Relaxed structures: Fm-3m Al(100) on Pa-3 RuTe2(110)

15 cells of Al(100) on 2 of RuTe2(110), with [01-3] along [001]; the film is strained by +2.0% and −3.8% in the plane and +1.2% along its normal. The learned potential PET-MAD placed the film on the substrate, for up to three pairs of terminations. DFT then relaxed up to 6 Å on each side of the interface, with the rest of the substrate held and the rest of the film rigid, and the same atoms of each slab alone.

The interface (Al90Ru40Te80), relaxed in r2SCAN+rVV10:
210
Lattice="6.4169 0 0 0 18.1499 0 0 0 48" pbc="T T F"
Te 2.891 9.025 6.934
Te 2.891 18.1 6.934
Te 5.699 1.114 7.988
Te 0.91 3.412 8.032
Te 5.699 10.189 7.988
Te 0.91 12.487 8.032
Ru 3.205 2.182 8.205
Ru 3.205 11.257 8.205
Ru 3.142 6.891 8.261
Ru 3.142 15.966 8.261
Te 4.08 4.56 9.073
Te 0.74 6.814 9.106
Te 4.08 13.634 9.073
Te 0.74 15.889 9.106
Ru 0.025 4.544 10.32
Ru 6.405 9.067 10.316
Ru 0.025 13.619 10.32
Ru 6.405 18.142 10.316
Te 2.368 1.148 10.357
Te 4.03 7.927 10.372
Te 2.368 10.223 10.357
Te 4.03 17.002 10.372
Te 5.598 2.277 11.415
Te 2.407 4.547 11.44
Te 5.598 11.352 11.415
Te 2.407 13.622 11.44
Ru 3.208 2.269 12.585
Te 5.603 5.655 12.585
Ru 3.208 6.806 12.585
Te 0.814 7.957 12.585
Ru 3.208 11.344 12.585
Te 5.603 14.73 12.585
Ru 3.208 15.881 12.585
Te 0.814 17.032 12.585
Te 4.022 0 13.703
Te 0.814 2.269 13.736
Te 4.022 9.075 13.703
Te 0.814 11.344 13.736
Ru 0 0 14.854
Te 4.022 3.386 14.854
Ru 0 4.537 14.854
Te 2.395 5.688 14.854
Ru 0 9.075 14.854
Te 4.022 12.461 14.854
Ru 0 13.612 14.854
Te 2.395 14.764 14.854
Te 2.395 0 16.005
Te 5.603 6.806 15.971
Te 2.395 9.075 16.005
Te 5.603 15.881 15.971
Te 5.603 1.118 17.122
Ru 3.208 2.269 17.122
Te 0.814 3.42 17.122
Ru 3.208 6.806 17.122
Te 5.603 10.193 17.122
Ru 3.208 11.344 17.122
Te 0.814 12.495 17.122
Ru 3.208 15.881 17.122
Te 4.022 4.537 18.24
Te 4.022 13.612 18.24
Te 0.814 6.806 18.273
Te 0.814 15.881 18.273
Ru 0 0 19.391
Te 2.395 1.151 19.391
Ru 0 4.537 19.391
Te 4.022 7.924 19.391
Ru 0 9.075 19.391
Te 2.395 10.226 19.391
Ru 0 13.612 19.391
Te 4.022 16.999 19.391
Te 5.603 2.269 20.509
Te 2.395 4.537 20.542
Te 5.603 11.344 20.509
Te 2.395 13.612 20.542
Ru 3.208 2.269 21.66
Te 5.603 5.655 21.66
Ru 3.208 6.806 21.66
Te 0.814 7.957 21.66
Ru 3.208 11.344 21.66
Te 5.603 14.73 21.66
Ru 3.208 15.881 21.66
Te 0.814 17.032 21.66
Te 4.022 0 22.778
Te 0.814 2.269 22.811
Te 4.022 9.075 22.778
Te 0.814 11.344 22.811
Ru 6.41 0 23.943
Te 4.034 3.373 23.934
Te 2.394 5.684 23.919
Ru 6.415 9.065 23.945
Te 4.026 12.459 23.924
Ru 6.402 13.623 23.945
Te 2.383 14.771 23.921
Ru 0 4.544 23.955
Te 5.589 6.796 25.019
Te 5.556 15.88 25.017
Te 2.384 0.016 25.066
Te 2.384 9.07 25.057
Te 5.591 1.119 26.195
Ru 3.208 2.256 26.193
Te 0.837 3.445 26.248
Ru 3.231 6.822 26.166
Te 5.571 10.178 26.168
Ru 3.181 11.335 26.158
Te 0.791 12.527 26.227
Ru 3.184 15.912 26.177
Te 0.817 15.867 27.319
Te 4.055 4.535 27.354
Te 0.874 6.768 27.376
Te 3.93 13.643 27.356
Te 2.32 1.143 28.41
Te 4.073 7.92 28.393
Te 2.374 10.237 28.367
Te 4.042 17.035 28.437
Ru 0.008 18.053 28.537
Ru 0.099 4.576 28.735
Ru 0.05 8.956 28.672
Ru 6.374 13.685 28.662
Al 2.508 4.908 29.433
Te 5.485 11.272 29.367
Al 2.293 13.828 29.463
Te 5.485 2.188 29.615
Al 0.316 15.817 30.072
Al 0.535 6.676 30.191
Al 4.719 14.161 30.657
Al 2.881 16.152 30.746
Al 4.85 4.983 30.757
Al 3.298 11.663 30.827
Al 3.047 7.138 30.935
Al 1.486 9.575 30.945
Al 0.466 0.132 31.003
Al 1.007 3.551 30.977
Al 5.419 8.636 31.039
Al 3.017 1.526 31.062
Al 0.614 12.502 31.072
Al 6.184 16.409 32.85
Al 4.892 0.715 32.928
Al 2.244 5.456 32.94
Al 4.837 6.707 32.939
Al 3.548 9.222 32.853
Al 2.367 17.622 32.931
Al 3.62 3.183 33.007
Al 0.99 7.868 32.957
Al 6.152 10.37 33.005
Al 4.864 12.758 32.978
Al 1.028 1.887 33.067
Al 6.109 4.307 33.104
Al 1.1 14.079 33.081
Al 3.667 15.207 33.065
Al 2.252 11.586 33.161
Al 0.388 0.068 35.009
Al 2.959 1.296 34.989
Al 5.485 2.481 35.005
Al 1.674 3.709 35.039
Al 4.212 4.95 35.038
Al 0.401 6.135 34.995
Al 2.95 7.346 34.956
Al 5.491 8.547 34.965
Al 1.642 9.725 34.994
Al 4.211 10.949 35.019
Al 0.365 12.213 35.034
Al 2.978 13.408 35.044
Al 5.556 14.632 34.984
Al 1.705 15.863 35.01
Al 4.277 17.058 34.957
Al 4.879 0.693 37.026
Al 1.028 1.903 37.026
Al 3.595 3.113 37.026
Al 6.162 4.323 37.026
Al 2.312 5.533 37.026
Al 4.879 6.743 37.026
Al 1.028 7.953 37.026
Al 3.595 9.163 37.026
Al 6.162 10.373 37.026
Al 2.312 11.583 37.026
Al 4.879 12.793 37.026
Al 1.028 14.003 37.026
Al 3.595 15.213 37.026
Al 6.162 16.423 37.026
Al 2.312 17.633 37.026
Al 0.385 0.089 39.056
Al 2.952 1.299 39.056
Al 5.518 2.509 39.056
Al 1.668 3.719 39.056
Al 4.235 4.929 39.056
Al 0.385 6.139 39.056
Al 2.952 7.349 39.056
Al 5.518 8.559 39.056
Al 1.668 9.769 39.056
Al 4.235 10.979 39.056
Al 0.385 12.188 39.056
Al 2.952 13.399 39.056
Al 5.518 14.608 39.056
Al 1.668 15.819 39.056
Al 4.235 17.029 39.056
Al 4.881 0.694 41.104
Al 1.03 1.904 41.104
Al 3.597 3.114 41.104
Al 6.164 4.324 41.104
Al 2.314 5.534 41.104
Al 4.881 6.744 41.104
Al 1.03 7.954 41.104
Al 3.597 9.164 41.104
Al 6.164 10.374 41.104
Al 2.314 11.584 41.104
Al 4.881 12.794 41.104
Al 1.03 14.004 41.104
Al 3.597 15.214 41.104
Al 6.164 16.424 41.104
Al 2.314 17.634 41.104

The strained slab of Fm-3m Al(100) alone (Al90), relaxed in r2SCAN+rVV10:
90
Lattice="6.4169 0 0 0 18.1499 0 0 0 24" pbc="T T F"
Al 0.398 0.094 6.956
Al 2.964 1.304 6.956
Al 5.531 2.514 6.956
Al 1.681 3.724 6.956
Al 4.248 4.934 6.956
Al 0.398 6.144 6.956
Al 2.964 7.354 6.956
Al 5.531 8.564 6.956
Al 1.681 9.774 6.956
Al 4.248 10.984 6.956
Al 0.398 12.194 6.956
Al 2.964 13.404 6.956
Al 5.531 14.614 6.956
Al 1.681 15.824 6.956
Al 4.248 17.034 6.956
Al 4.89 0.699 8.979
Al 1.04 1.909 8.979
Al 3.607 3.119 8.979
Al 6.173 4.329 8.979
Al 2.323 5.539 8.979
Al 4.89 6.749 8.979
Al 1.04 7.959 8.979
Al 3.607 9.169 8.979
Al 6.173 10.379 8.979
Al 2.323 11.589 8.979
Al 4.89 12.799 8.979
Al 1.04 14.009 8.979
Al 3.607 15.219 8.979
Al 6.173 16.429 8.979
Al 2.323 17.639 8.979
Al 0.398 0.094 10.991
Al 2.965 1.304 10.991
Al 5.532 2.514 10.991
Al 1.682 3.724 10.991
Al 4.248 4.934 10.991
Al 0.398 6.144 10.991
Al 2.965 7.354 10.991
Al 5.532 8.564 10.991
Al 1.682 9.774 10.991
Al 4.248 10.984 10.991
Al 0.398 12.194 10.991
Al 2.965 13.404 10.991
Al 5.532 14.614 10.991
Al 1.682 15.824 10.991
Al 4.248 17.034 10.991
Al 4.891 0.699 13.014
Al 1.04 1.909 13.014
Al 3.607 3.119 13.014
Al 6.174 4.329 13.014
Al 2.324 5.539 13.014
Al 4.891 6.749 13.014
Al 1.04 7.959 13.014
Al 3.607 9.169 13.014
Al 6.174 10.379 13.014
Al 2.324 11.589 13.014
Al 4.891 12.799 13.014
Al 1.04 14.009 13.014
Al 3.607 15.219 13.014
Al 6.174 16.429 13.014
Al 2.324 17.639 13.014
Al 0.397 0.094 15.044
Al 2.964 1.304 15.044
Al 5.531 2.514 15.044
Al 1.68 3.724 15.044
Al 4.247 4.934 15.044
Al 0.397 6.144 15.044
Al 2.964 7.354 15.044
Al 5.531 8.564 15.044
Al 1.68 9.774 15.044
Al 4.247 10.984 15.044
Al 0.397 12.194 15.044
Al 2.964 13.404 15.044
Al 5.531 14.614 15.044
Al 1.68 15.824 15.044
Al 4.247 17.034 15.044
Al 4.893 0.7 17.092
Al 1.043 1.91 17.092
Al 3.609 3.12 17.092
Al 6.176 4.33 17.092
Al 2.326 5.54 17.092
Al 4.893 6.75 17.092
Al 1.043 7.96 17.092
Al 3.609 9.17 17.092
Al 6.176 10.38 17.092
Al 2.326 11.59 17.092
Al 4.893 12.8 17.092
Al 1.043 14.009 17.092
Al 3.609 15.219 17.092
Al 6.176 16.43 17.092
Al 2.326 17.64 17.092
